Relaxed structures from a DFT study of Cu4O3 (Fddd)

They can include metastable forms and reference structures, such as a clean host or a free molecule. Learned potentials proposed many of the starting structures, and made any amorphous part.

A crystal (Cu4O3), relaxed in rev-vdW-DF2:
{"group": "Fddd", "origin": 2, "cell": {"a": 8.29, "b": 8.359, "c": 9.813}, "sites": [["Cu", "16c", 0, 0, 0], ["Cu", "16d", 0, 0, 0.5], ["O", "8b", 0.125, 0.125, 0.625], ["O", "16g", 0.125, 0.125, 0.3621]]}
